Relaxed point defects in Sc7Ir8Na15O30 (C2/m)

Each is one defect in a periodic cell, named by the atoms that it adds and removes. Nearby atoms may have rearranged, and its site needn't be the most stable one. Unless it was free, the lattice is the bulk crystal's, which may come from another functional.

One O vacancy (Ir16Na30O59Sc14, charge +2), loosely relaxed in r2SCAN:
119
Lattice="0 9.3761 0 8.2007 4.6881 0.1001 4.0912 0 -17.3973" pbc="T T T"
O 5.467 1.64 -17.025
O 5.468 7.734 -17.025
Na 7.291 3.001 -16.458
Na 7.292 6.373 -16.458
Na 7.157 9.375 -16.443
O 8.958 4.689 -15.899
O 8.878 7.791 -15.885
O 8.877 10.959 -15.887
Ir 10.316 6.265 -15.634
Ir 10.315 12.486 -15.635
Sc 10.197 9.377 -15.457
O 11.655 4.687 -15.301
O 11.706 7.869 -15.261
O 11.708 10.884 -15.263
Na 5.127 1.593 -14.695
Na 5.126 7.781 -14.695
Na 5.096 4.687 -14.601
O 6.803 3.115 -14.185
O 6.801 6.258 -14.185
O 6.83 9.375 -14.126
Ir 8.212 7.808 -13.869
Ir 8.212 10.941 -13.869
Sc 8.182 4.689 -13.832
O 9.646 6.269 -13.67
O 9.644 12.482 -13.67
O 9.556 9.374 -13.478
Na 3.066 3.08 -13.014
Na 3.065 6.294 -13.014
Na 3.073 9.375 -13.046
O 4.72 1.586 -12.383
O 4.788 4.687 -12.446
O 4.72 7.788 -12.381
Ir 6.148 3.117 -12.141
Ir 6.148 6.258 -12.141
Sc 6.117 9.376 -12.086
O 7.553 7.799 -11.882
O 7.554 10.953 -11.883
O 7.54 4.687 -11.842
Na 9.22 6.291 -11.254
Na 9.22 12.46 -11.254
Na 9.193 9.374 -11.218
O 2.664 3.162 -10.734
O 2.664 6.211 -10.736
O 2.697 9.376 -10.738
Ir 4.044 1.582 -10.379
Sc 4.119 4.686 -10.45
Ir 4.044 7.791 -10.379
O 5.51 3.081 -10.155
O 5.509 6.293 -10.155
O 5.415 9.375 -10.084
Na 7.191 4.687 -9.533
Na 7.142 7.778 -9.484
Na 7.143 10.973 -9.483
O 8.849 6.249 -8.95
O 8.849 12.5 -8.949
O 8.812 9.374 -8.843
Sc 2.054 9.375 -8.707
Sc 10.241 7.797 -8.598
Sc 10.241 10.953 -8.6
O 3.475 4.688 -8.443
O 3.44 1.563 -8.339
O 3.44 7.811 -8.338
Na 5.152 3.077 -7.819
Na 5.152 6.295 -7.818
Na 5.103 9.375 -7.765
O 6.869 4.687 -7.227
O 6.782 7.776 -7.128
O 6.781 10.973 -7.129
Ir 8.245 6.27 -6.917
Ir 8.244 12.479 -6.916
Sc 8.166 9.376 -6.829
O 9.589 4.686 -6.575
O 9.623 7.846 -6.555
O 9.623 10.904 -6.556
Na 3.11 4.687 -6.136
Na 3.074 1.596 -6.045
Na 3.073 7.777 -6.045
O 4.743 3.103 -5.408
O 4.742 6.268 -5.408
O 4.763 9.375 -5.436
Sc 6.197 4.686 -5.233
Ir 6.148 7.807 -5.14
Ir 6.148 10.942 -5.14
O 7.575 6.269 -4.905
O 7.576 12.48 -4.903
O 7.509 9.374 -4.8
Na 1.035 9.375 -4.375
Na 9.209 7.753 -4.292
Na 9.209 10.995 -4.292
O 2.763 4.687 -3.928
O 2.659 1.579 -3.652
O 2.659 7.792 -3.651
Ir 4.089 3.12 -3.439
Ir 4.089 6.252 -3.438
Sc 4.096 9.373 -3.446
O 5.463 4.686 -3.19
O 5.48 7.781 -3.109
O 5.479 10.967 -3.111
Na 7.164 6.257 -2.618
Na 7.164 12.491 -2.618
Na 7.157 9.374 -2.548
O 0.657 9.375 -2.058
Sc 2.181 4.685 -2.036
O 0.667 3.24 -1.913
O 0.667 6.134 -1.918
Ir 1.986 1.588 -1.669
Ir 1.985 7.785 -1.67
O 3.417 3.106 -1.383
O 3.416 6.266 -1.382
O 3.327 9.375 -1.403
Na 5.123 4.687 -0.86
Na 5.039 7.803 -0.826
Na 5.04 10.947 -0.826
O 6.767 6.184 -0.311
O 6.768 12.564 -0.31
O 6.825 9.375 -0.15
Sc 0.08 9.375 -0.027
Sc 7.998 7.668 0.08
Sc 8.001 11.081 0.077

One O vacancy (Ir16Na30O59Sc14, charge +1, atomic moments summing to 0.4 μB), loosely relaxed in r2SCAN:
119
Lattice="0 9.3761 0 8.2007 4.6881 0.1001 4.0912 0 -17.3973" pbc="T T T"
O 5.475 1.594 -17.028
O 5.475 7.776 -17.027
Na 7.244 3.04 -16.471
Na 7.247 6.328 -16.472
Na 7.153 9.374 -16.448
O 8.953 4.691 -15.899
O 8.86 7.783 -15.87
O 8.861 10.968 -15.871
Ir 10.316 6.268 -15.63
Ir 10.313 12.486 -15.631
Sc 10.207 9.376 -15.485
O 11.655 4.688 -15.288
O 11.697 7.864 -15.255
O 11.692 10.892 -15.256
Na 5.129 1.601 -14.714
Na 5.118 4.689 -14.669
Na 5.128 7.774 -14.714
O 6.805 3.11 -14.156
O 6.803 6.265 -14.157
O 6.825 9.376 -14.124
Sc 8.195 4.69 -13.857
Ir 8.211 7.81 -13.859
Ir 8.211 10.941 -13.859
O 9.643 6.27 -13.651
O 9.641 12.483 -13.651
O 9.564 9.374 -13.489
Na 3.075 9.376 -13.056
Na 3.073 3.088 -13.027
Na 3.071 6.288 -13.027
O 4.791 4.688 -12.465
O 4.72 1.585 -12.375
O 4.72 7.79 -12.374
Ir 6.148 3.119 -12.135
Ir 6.147 6.256 -12.135
Sc 6.128 9.376 -12.098
O 7.553 7.8 -11.86
O 7.553 10.952 -11.861
O 7.54 4.688 -11.85
Na 9.221 6.291 -11.261
Na 9.221 12.461 -11.261
Na 9.198 9.375 -11.227
O 2.665 3.164 -10.736
O 2.665 6.209 -10.737
O 2.696 9.376 -10.74
Sc 4.126 4.686 -10.461
Ir 4.042 1.582 -10.378
Ir 4.041 7.792 -10.378
O 5.504 3.083 -10.14
O 5.504 6.291 -10.14
O 5.41 9.375 -10.085
Na 7.192 4.687 -9.534
Na 7.142 7.779 -9.486
Na 7.142 10.972 -9.486
O 8.852 6.249 -8.958
O 8.852 12.501 -8.957
O 8.814 9.374 -8.845
Sc 2.053 9.375 -8.707
Sc 10.242 7.799 -8.598
Sc 10.242 10.951 -8.601
O 3.472 4.687 -8.443
O 3.438 1.563 -8.336
O 3.439 7.811 -8.334
Na 5.149 3.084 -7.812
Na 5.15 6.288 -7.812
Na 5.102 9.375 -7.761
O 6.874 4.687 -7.219
O 6.784 7.775 -7.144
O 6.783 10.974 -7.144
Ir 8.247 6.269 -6.921
Ir 8.247 12.48 -6.921
Sc 8.161 9.376 -6.824
O 9.592 4.686 -6.575
O 9.622 7.849 -6.557
O 9.622 10.9 -6.559
Na 3.1 4.687 -6.102
Na 3.072 1.599 -6.039
Na 3.072 7.773 -6.039
O 4.74 3.108 -5.43
O 4.74 6.263 -5.43
O 4.758 9.374 -5.433
Sc 6.175 4.685 -5.213
Ir 6.144 7.807 -5.148
Ir 6.144 10.941 -5.148
O 7.573 6.268 -4.918
O 7.573 12.48 -4.917
O 7.501 9.374 -4.804
Na 1.028 9.375 -4.37
Na 9.207 7.766 -4.278
Na 9.206 10.982 -4.278
O 2.737 4.687 -3.871
O 2.656 1.58 -3.667
O 2.656 7.791 -3.665
Ir 4.083 3.121 -3.44
Ir 4.083 6.251 -3.439
Sc 4.083 9.373 -3.426
O 5.464 4.686 -3.181
O 5.48 7.787 -3.128
O 5.479 10.962 -3.129
Na 7.163 6.272 -2.603
Na 7.163 12.477 -2.603
Na 7.155 9.374 -2.542
O 0.65 9.375 -2.057
O 0.638 3.198 -1.993
O 0.637 6.174 -1.995
Sc 2.137 4.684 -1.926
Ir 1.988 1.583 -1.675
Ir 1.987 7.788 -1.674
O 3.435 3.095 -1.41
O 3.434 6.277 -1.408
O 3.344 9.374 -1.395
Na 5.141 4.687 -0.841
Na 5.063 7.788 -0.807
Na 5.063 10.961 -0.808
O 6.799 6.224 -0.296
O 6.801 12.523 -0.296
O 6.795 9.374 -0.152
Sc 0.05 9.373 -0.023
Sc 8.098 7.739 0.09
Sc 8.098 11.008 0.088

One Na vacancy (Ir16Na29O60Sc14, charge -1), loosely relaxed in r2SCAN:
119
Lattice="0 9.3761 0 8.2007 4.6881 0.1001 4.0912 0 -17.3973" pbc="T T T"
Sc 12.263 4.702 -17.265
Sc 12.254 7.787 -17.26
Sc 12.264 10.947 -17.29
O 5.45 1.559 -17.126
O 5.496 4.677 -17.142
O 5.461 7.813 -17.042
Na 7.173 6.279 -16.5
Na 7.087 3.027 -16.413
Na 7.061 9.425 -16.414
O 8.904 4.66 -15.919
O 8.834 7.76 -15.863
O 8.778 10.96 -15.858
Ir 10.287 6.248 -15.634
Ir 10.267 12.457 -15.63
Sc 10.172 9.391 -15.516
O 11.593 4.637 -15.283
O 11.602 7.866 -15.293
O 11.669 10.888 -15.253
Na 5.137 4.577 -14.744
Na 5.12 7.82 -14.73
O 6.841 3.123 -14.078
O 6.79 6.267 -14.149
O 6.861 9.337 -14.129
Sc 8.228 4.712 -13.889
Ir 8.223 7.794 -13.852
Ir 8.201 10.934 -13.84
O 9.67 6.256 -13.621
O 9.626 12.479 -13.625
O 9.572 9.36 -13.498
Na 3.149 0.065 -13.101
Na 3.164 3.046 -13.119
Na 3.09 6.287 -13.052
O 4.805 4.684 -12.486
O 4.736 7.819 -12.358
O 4.726 1.609 -12.292
Sc 6.157 9.451 -12.175
Ir 6.164 3.129 -12.106
Ir 6.148 6.268 -12.136
O 7.549 4.707 -11.86
O 7.544 7.815 -11.848
O 7.587 10.971 -11.808
Na 9.239 6.303 -11.289
Na 9.222 9.372 -11.251
Na 9.252 12.488 -11.282
O 2.676 3.177 -10.738
O 2.683 6.212 -10.742
O 2.713 9.393 -10.74
Sc 4.151 4.683 -10.485
Ir 4.057 7.807 -10.377
Ir 4.052 1.595 -10.341
O 5.512 3.098 -10.088
O 5.51 6.299 -10.128
O 5.415 9.388 -10.091
Na 7.21 4.695 -9.539
Na 7.151 7.798 -9.521
Na 7.157 10.975 -9.493
O 8.872 6.257 -8.968
O 8.875 12.509 -8.961
O 8.833 9.381 -8.849
Sc 2.067 3.119 -8.7
Sc 2.066 6.265 -8.708
Sc 2.076 9.384 -8.708
O 3.486 4.695 -8.439
O 3.441 1.567 -8.284
O 3.453 7.817 -8.32
Na 5.163 3.098 -7.795
Na 5.167 6.285 -7.81
Na 5.115 9.379 -7.76
O 6.897 4.692 -7.206
O 6.804 7.778 -7.169
O 6.8 10.976 -7.164
Ir 8.264 6.274 -6.924
Ir 8.262 12.483 -6.921
Sc 8.174 9.38 -6.827
O 9.602 4.687 -6.569
O 9.633 7.863 -6.553
O 9.637 10.9 -6.555
Na 3.097 4.692 -6.051
Na 3.079 1.602 -6.027
Na 3.081 7.781 -6.029
O 4.757 3.115 -5.46
O 4.75 6.265 -5.456
O 4.772 9.372 -5.429
Sc 6.16 4.693 -5.181
Ir 6.156 7.81 -5.163
Ir 6.155 10.94 -5.162
O 7.586 6.268 -4.928
O 7.58 12.483 -4.925
O 7.508 9.375 -4.808
Na 9.218 4.689 -4.251
Na 9.219 7.788 -4.25
Na 9.22 10.962 -4.243
O 2.734 4.689 -3.783
O 2.672 1.586 -3.731
O 2.658 7.793 -3.684
Ir 4.091 3.125 -3.449
Ir 4.086 6.256 -3.441
Sc 4.06 9.388 -3.399
O 5.478 4.692 -3.161
O 5.486 7.806 -3.16
O 5.493 10.953 -3.157
Na 7.159 6.287 -2.562
Na 7.163 12.465 -2.56
Na 7.136 9.371 -2.535
O 0.598 3.161 -2.052
O 0.605 6.201 -2.043
O 0.631 9.365 -2.039
Sc 2.055 4.666 -1.759
Ir 1.976 1.576 -1.719
Ir 1.976 7.787 -1.682
O 3.439 3.078 -1.454
O 3.437 6.279 -1.445
O 3.347 9.371 -1.389
Na 5.114 4.672 -0.833
Na 5.067 7.787 -0.785
Na 5.066 10.972 -0.78
O 6.769 6.246 -0.288
O 6.785 12.494 -0.279
O 6.747 9.387 -0.167

One Sc vacancy (Ir16Na30O60Sc13, charge -3), relaxed in r2SCAN:
119
Lattice="0 9.3761 0 8.2007 4.6881 0.1001 4.0912 0 -17.3973" pbc="T T T"
Sc 12.27 7.798 -17.255
Sc 12.272 10.952 -17.257
O 5.525 4.687 -17.151
Sc 12.246 4.687 -17.22
O 5.471 1.556 -17.053
O 5.471 7.817 -17.05
Na 7.187 3.081 -16.451
Na 7.19 6.292 -16.451
Na 7.141 9.374 -16.492
O 8.875 7.766 -15.953
O 8.872 10.985 -15.952
O 8.965 4.688 -15.915
Ir 10.327 6.265 -15.631
Ir 10.325 12.485 -15.629
Sc 10.152 9.377 -15.498
O 11.684 7.863 -15.257
O 11.685 10.887 -15.259
O 11.672 4.686 -15.204
Na 5.139 4.685 -14.719
Na 5.227 1.493 -14.471
Na 5.227 7.879 -14.474
O 6.949 9.374 -14.259
O 6.807 3.123 -14.162
O 6.803 6.248 -14.164
Ir 8.218 7.796 -13.885
Ir 8.219 10.952 -13.884
Sc 8.224 4.69 -13.813
O 9.685 6.23 -13.656
O 9.682 12.52 -13.654
O 9.566 9.373 -13.513
Na 11.222 7.813 -12.951
Na 11.222 10.937 -12.951
Na 3.307 9.376 -12.922
O 4.7 4.687 -12.511
O 4.635 1.743 -12.29
O 4.634 7.632 -12.291
Ir 6.146 3.133 -12.137
Ir 6.145 6.241 -12.138
O 7.639 4.688 -11.852
O 7.635 7.637 -11.931
O 7.636 11.113 -11.93
Na 9.282 6.259 -11.279
Na 8.992 9.374 -11.334
Na 9.283 12.494 -11.283
O 2.624 3.21 -10.752
O 2.625 6.166 -10.756
O 2.682 9.377 -10.717
Sc 4.134 4.685 -10.554
Ir 4.025 7.782 -10.351
Ir 4.026 1.594 -10.35
O 5.498 3.096 -10.123
O 5.497 6.28 -10.123
O 5.271 9.377 -9.964
Na 7.051 7.907 -9.761
Na 7.052 10.848 -9.759
Na 7.209 4.688 -9.578
O 8.855 6.25 -8.927
O 8.802 9.375 -8.861
O 8.855 12.501 -8.927
Sc 2.079 3.109 -8.759
Sc 2.08 6.265 -8.762
Sc 2.102 9.375 -8.703
O 3.47 4.689 -8.429
O 3.424 1.558 -8.243
O 3.425 7.817 -8.244
Na 5.161 3.077 -7.856
Na 5.163 6.297 -7.856
Na 5.097 9.376 -7.726
O 6.87 4.688 -7.224
O 6.786 7.777 -7.142
O 6.785 10.974 -7.143
Ir 8.245 6.274 -6.91
Sc 8.179 9.377 -6.895
Ir 8.244 12.477 -6.91
O 9.58 4.687 -6.553
O 9.613 7.856 -6.553
O 9.614 10.896 -6.555
Na 3.095 4.688 -6.094
Na 3.058 1.61 -6.03
Na 3.059 7.765 -6.03
O 4.75 3.119 -5.445
O 4.75 6.255 -5.445
O 4.763 9.376 -5.423
Sc 6.187 4.687 -5.226
Ir 6.149 7.807 -5.15
Ir 6.149 10.944 -5.151
O 7.575 6.269 -4.887
O 7.575 12.483 -4.886
O 7.5 9.376 -4.821
Na 9.217 7.799 -4.265
Na 9.217 10.953 -4.265
Na 9.219 4.688 -4.238
O 2.738 4.688 -3.796
O 2.661 1.578 -3.693
O 2.662 7.796 -3.691
Ir 4.09 3.121 -3.442
Ir 4.09 6.253 -3.442
Sc 4.078 9.376 -3.41
O 5.471 4.687 -3.175
O 5.491 7.803 -3.132
O 5.491 10.95 -3.133
Na 7.173 6.279 -2.562
Na 7.174 12.471 -2.561
Na 7.156 9.375 -2.533
O 0.618 3.165 -2.049
O 0.619 6.208 -2.05
O 0.649 9.375 -2.01
Sc 2.065 4.686 -1.756
Ir 1.989 1.584 -1.684
Ir 1.988 7.79 -1.684
O 3.45 3.093 -1.438
O 3.449 6.281 -1.438
O 3.359 9.375 -1.398
Na 5.135 4.687 -0.831
Na 5.099 7.781 -0.807
Na 5.1 10.97 -0.806
O 6.806 6.252 -0.31
O 6.807 12.498 -0.309
O 6.79 9.375 -0.183

One Sc vacancy (Ir16Na30O60Sc13, charge -2, atomic moments summing to 1 μB), loosely relaxed in r2SCAN:
119
Lattice="0 9.3761 0 8.2007 4.6881 0.1001 4.0912 0 -17.3973" pbc="T T T"
Sc 4.092 3.11 -17.365
Sc 4.093 6.265 -17.367
Sc 12.262 4.688 -17.229
O 5.534 4.687 -17.147
O 5.481 1.557 -17.04
O 5.481 7.817 -17.038
Na 7.197 3.084 -16.461
Na 7.199 6.29 -16.461
Na 7.151 9.375 -16.503
O 8.973 4.688 -15.917
O 8.879 7.776 -15.917
O 8.877 10.976 -15.915
Ir 10.334 6.27 -15.618
Ir 10.332 12.481 -15.616
Sc 10.188 9.377 -15.509
O 11.695 7.86 -15.251
O 11.695 10.892 -15.252
O 11.672 4.687 -15.205
Na 5.146 4.686 -14.727
Na 5.233 1.509 -14.526
Na 5.233 7.865 -14.527
O 6.951 9.374 -14.261
O 6.814 3.139 -14.15
O 6.812 6.233 -14.15
Sc 8.274 4.689 -13.855
Ir 8.209 7.799 -13.872
Ir 8.208 10.949 -13.871
O 9.686 6.243 -13.637
O 9.684 12.508 -13.634
O 9.557 9.374 -13.516
Na 11.219 7.821 -12.951
Na 3.34 9.375 -12.921
Na 11.219 10.93 -12.95
O 4.684 4.687 -12.491
O 4.684 1.791 -12.302
O 4.684 7.584 -12.302
Ir 6.149 3.165 -12.137
Ir 6.148 6.208 -12.136
O 7.655 4.687 -11.867
O 7.592 7.588 -11.941
O 7.591 11.16 -11.939
Na 9.29 6.247 -11.273
Na 8.975 9.375 -11.328
Na 9.289 12.503 -11.274
O 2.618 6.178 -10.752
O 2.617 3.197 -10.749
O 2.701 9.376 -10.716
Sc 4.085 4.685 -10.509
Ir 4.046 1.593 -10.369
Ir 4.046 7.782 -10.37
O 5.498 3.118 -10.134
O 5.496 6.257 -10.133
O 5.291 9.376 -9.978
Na 7.045 7.887 -9.716
Na 7.046 10.866 -9.713
Na 7.199 4.688 -9.563
O 8.839 6.248 -8.949
O 8.788 9.375 -8.863
O 8.839 12.502 -8.947
Sc 2.069 9.375 -8.697
Sc 10.242 7.793 -8.644
Sc 10.243 10.956 -8.647
O 3.451 4.688 -8.439
O 3.413 1.555 -8.287
O 3.413 7.82 -8.287
Na 5.15 3.078 -7.847
Na 5.151 6.296 -7.846
Na 5.088 9.376 -7.734
O 6.865 4.688 -7.222
O 6.777 7.772 -7.151
O 6.776 10.979 -7.152
Ir 8.239 6.273 -6.921
Sc 8.154 9.377 -6.876
Ir 8.239 12.478 -6.921
O 9.577 4.687 -6.557
O 9.607 7.858 -6.562
O 9.607 10.894 -6.563
Na 3.087 4.688 -6.088
Na 3.058 1.609 -6.038
Na 3.059 7.766 -6.038
O 4.743 3.116 -5.448
O 4.744 6.257 -5.448
O 4.755 9.376 -5.431
Sc 6.175 4.686 -5.216
Ir 6.145 7.811 -5.156
Ir 6.145 10.94 -5.156
O 7.572 6.271 -4.903
O 7.573 12.48 -4.902
O 7.497 9.376 -4.818
Na 9.214 7.796 -4.264
Na 9.214 10.955 -4.263
Na 9.218 4.687 -4.238
O 2.736 4.688 -3.799
O 2.66 1.581 -3.686
O 2.66 7.793 -3.684
Ir 4.089 3.124 -3.439
Ir 4.088 6.251 -3.439
Sc 4.08 9.376 -3.414
O 5.474 4.687 -3.172
O 5.492 7.801 -3.135
O 5.492 10.952 -3.135
Na 7.175 6.283 -2.562
Na 7.175 12.468 -2.562
Na 7.155 9.375 -2.532
O 0.621 3.167 -2.043
O 0.621 6.207 -2.045
O 0.649 9.376 -2.007
Sc 2.078 4.686 -1.765
Ir 1.991 1.582 -1.678
Ir 1.991 7.792 -1.677
O 3.456 3.089 -1.433
O 3.455 6.285 -1.434
O 3.363 9.375 -1.398
Na 5.14 4.687 -0.834
Na 5.105 7.781 -0.796
Na 5.105 10.97 -0.795
O 6.811 6.254 -0.29
O 6.812 12.496 -0.287
O 6.795 9.375 -0.164

One Ir vacancy (Ir15Na30O60Sc14, charge -3), loosely relaxed in r2SCAN:
119
Lattice="0 9.3761 0 8.2007 4.6881 0.1001 4.0912 0 -17.3973" pbc="T T T"
Sc 12.234 4.701 -17.259
Sc 12.24 7.812 -17.261
Sc 12.244 10.952 -17.264
O 5.492 4.702 -17.172
O 5.448 1.566 -17.068
O 5.454 7.82 -17.047
Na 7.195 3.113 -16.532
Na 7.181 6.259 -16.446
Na 7.107 9.398 -16.433
O 8.964 4.714 -15.929
O 8.832 7.779 -15.916
O 8.825 10.994 -15.911
Ir 10.297 6.277 -15.65
Ir 10.278 12.495 -15.639
Sc 10.149 9.391 -15.458
O 11.639 4.694 -15.254
O 11.662 7.884 -15.262
O 11.652 10.894 -15.264
Na 5.146 4.638 -14.664
Na 5.146 1.673 -14.597
Na 5.1 7.774 -14.647
O 6.854 3.122 -14.361
O 6.766 6.259 -14.166
O 6.785 9.373 -14.147
Ir 8.176 7.795 -13.878
Ir 8.164 10.954 -13.858
Sc 8.067 4.606 -13.764
O 9.618 6.28 -13.715
O 9.622 12.464 -13.674
O 9.54 9.348 -13.489
Na 3.164 3.073 -13.027
Na 11.205 14.007 -12.952
Na 11.223 10.965 -12.914
O 4.618 4.787 -12.526
O 4.563 1.391 -12.386
O 4.723 7.73 -12.338
Ir 6.147 6.194 -12.138
Sc 6.131 9.52 -12.113
O 7.538 7.752 -11.899
O 7.741 4.812 -11.825
O 7.67 10.781 -11.836
Na 9.284 6.31 -11.317
Na 9.12 12.441 -11.295
Na 9.244 9.322 -11.249
O 2.7 9.325 -10.757
O 2.678 3.143 -10.731
O 2.667 6.211 -10.721
Sc 4.275 4.593 -10.599
Ir 4.069 1.567 -10.384
Ir 4.07 7.766 -10.374
O 5.533 6.266 -10.123
O 5.427 9.355 -10.072
O 5.44 3.077 -9.951
Na 7.203 4.628 -9.63
Na 7.184 7.767 -9.576
Na 7.143 11.027 -9.605
O 8.899 6.257 -8.917
O 8.892 12.507 -8.901
Sc 2.129 9.385 -8.762
O 8.844 9.367 -8.839
Sc 2.14 3.127 -8.719
Sc 2.125 6.251 -8.749
O 3.467 4.704 -8.372
O 3.482 1.573 -8.278
O 3.479 7.82 -8.289
Na 5.182 6.268 -7.857
Na 5.163 3.102 -7.77
Na 5.146 9.394 -7.781
O 6.895 4.703 -7.221
O 6.805 7.783 -7.144
O 6.812 10.973 -7.123
Ir 8.274 6.277 -6.911
Sc 8.213 9.381 -6.872
Ir 8.267 12.49 -6.902
O 9.61 4.695 -6.575
O 9.646 7.855 -6.537
O 9.63 10.913 -6.539
Na 3.106 4.706 -6.064
Na 3.083 1.601 -6.04
Na 3.084 7.781 -6.049
O 4.765 3.123 -5.433
O 4.76 6.264 -5.44
O 4.772 9.378 -5.431
Sc 6.205 4.698 -5.224
Ir 6.16 7.816 -5.154
Ir 6.159 10.942 -5.143
O 7.588 6.278 -4.887
O 7.579 12.487 -4.875
O 7.512 9.377 -4.815
Na 1.03 0.003 -4.359
Na 1.026 3.112 -4.357
Na 9.219 10.968 -4.257
O 2.736 4.699 -3.791
O 2.667 1.585 -3.696
O 2.66 7.804 -3.685
Ir 4.089 3.134 -3.44
Ir 4.089 6.26 -3.438
Sc 4.078 9.382 -3.408
O 5.471 4.699 -3.179
O 5.491 7.811 -3.136
O 5.484 10.957 -3.125
Na 7.172 6.294 -2.575
Na 7.162 12.479 -2.565
Na 7.145 9.381 -2.535
O 0.612 3.172 -2.055
O 0.601 6.219 -2.055
O 0.643 9.378 -2.03
Sc 2.046 4.7 -1.758
Ir 1.978 1.586 -1.69
Ir 1.978 7.798 -1.68
O 3.435 3.1 -1.447
O 3.44 6.289 -1.437
O 3.35 9.378 -1.39
Na 5.124 4.7 -0.842
Na 5.075 7.79 -0.784
Na 5.077 10.97 -0.784
O 6.795 6.258 -0.338
O 6.785 12.511 -0.314
O 6.754 9.384 -0.177

One Ir vacancy (Ir15Na30O60Sc14, charge -2, atomic moments summing to 0.9 μB), loosely relaxed in r2SCAN:
119
Lattice="0 9.3761 0 8.2007 4.6881 0.1001 4.0912 0 -17.3973" pbc="T T T"
Sc 12.254 4.703 -17.273
Sc 12.259 7.814 -17.272
Sc 12.264 10.954 -17.274
O 5.502 4.705 -17.164
O 5.457 1.569 -17.059
O 5.465 7.821 -17.04
Na 7.198 3.107 -16.541
Na 7.189 6.268 -16.459
Na 7.12 9.401 -16.445
O 8.962 4.716 -15.916
O 8.836 7.788 -15.891
O 8.829 10.993 -15.891
Ir 10.301 6.285 -15.638
Ir 10.285 12.493 -15.629
Sc 10.172 9.394 -15.479
O 11.641 4.697 -15.261
O 11.67 7.885 -15.256
O 11.663 10.9 -15.254
Na 5.15 4.638 -14.686
Na 5.115 7.786 -14.682
Na 5.15 1.665 -14.63
O 6.854 3.126 -14.353
O 6.77 6.242 -14.151
O 6.796 9.368 -14.143
Ir 8.179 7.786 -13.873
Ir 8.169 10.949 -13.852
Sc 8.11 4.579 -13.831
O 9.619 6.276 -13.694
O 9.629 12.46 -13.644
O 9.534 9.343 -13.496
Na 3.173 3.08 -13.032
Na 11.219 14.011 -12.963
Na 11.215 10.961 -12.914
O 4.69 4.85 -12.488
O 4.564 1.405 -12.402
O 4.776 7.694 -12.333
Ir 6.151 6.175 -12.138
Sc 6.126 9.562 -12.114
O 7.664 4.865 -11.85
O 7.489 7.706 -11.912
O 7.671 10.787 -11.824
Na 9.298 6.293 -11.315
Na 9.107 12.449 -11.286
Na 9.236 9.322 -11.245
O 2.71 9.32 -10.754
O 2.671 3.141 -10.737
O 2.668 6.205 -10.724
Sc 4.229 4.57 -10.517
Ir 4.066 1.567 -10.387
Ir 4.071 7.758 -10.38
O 5.531 6.247 -10.131
O 5.424 9.352 -10.082
O 5.442 3.084 -9.956
Na 7.193 4.626 -9.596
Na 7.136 11.021 -9.588
Na 7.165 7.775 -9.544
O 8.882 6.252 -8.946
O 8.88 12.507 -8.924
O 8.833 9.363 -8.844
Sc 2.101 3.118 -8.701
Sc 2.095 6.249 -8.742
Sc 2.104 9.383 -8.747
O 3.463 4.697 -8.4
O 3.466 1.57 -8.298
O 3.465 7.816 -8.317
Na 5.158 3.094 -7.761
Na 5.172 6.268 -7.836
Na 5.133 9.391 -7.778
O 6.894 4.703 -7.214
O 6.8 7.78 -7.153
O 6.808 10.974 -7.136
Ir 8.269 6.278 -6.919
Sc 8.194 9.383 -6.857
Ir 8.261 12.488 -6.909
O 9.607 4.694 -6.579
O 9.629 10.909 -6.551
O 9.642 7.857 -6.543
Na 3.103 4.705 -6.062
Na 3.082 1.6 -6.037
Na 3.082 7.781 -6.048
O 4.761 3.122 -5.437
O 4.755 6.266 -5.444
O 4.771 9.378 -5.434
Sc 6.192 4.698 -5.21
Ir 6.159 7.815 -5.158
Ir 6.158 10.944 -5.148
O 7.589 6.278 -4.906
O 7.578 12.488 -4.891
O 7.51 9.378 -4.815
Na 1.03 0.003 -4.358
Na 1.026 3.112 -4.354
Na 9.219 10.972 -4.258
O 2.736 4.701 -3.792
O 2.667 1.588 -3.692
O 2.661 7.804 -3.68
Ir 4.09 3.135 -3.441
Ir 4.09 6.262 -3.438
Sc 4.08 9.384 -3.411
O 5.474 4.7 -3.174
O 5.494 7.812 -3.142
O 5.487 10.96 -3.134
Na 7.173 6.298 -2.574
Na 7.162 12.478 -2.565
Na 7.146 9.385 -2.538
O 0.613 3.176 -2.051
O 0.603 6.221 -2.05
O 0.645 9.379 -2.033
Sc 2.056 4.703 -1.765
Ir 1.982 1.589 -1.689
Ir 1.982 7.798 -1.679
O 3.439 3.1 -1.446
O 3.446 6.293 -1.434
O 3.351 9.379 -1.392
Na 5.132 4.701 -0.839
Na 5.081 7.791 -0.783
Na 5.081 10.973 -0.787
O 6.802 6.261 -0.318
O 6.791 12.512 -0.291
O 6.758 9.387 -0.161
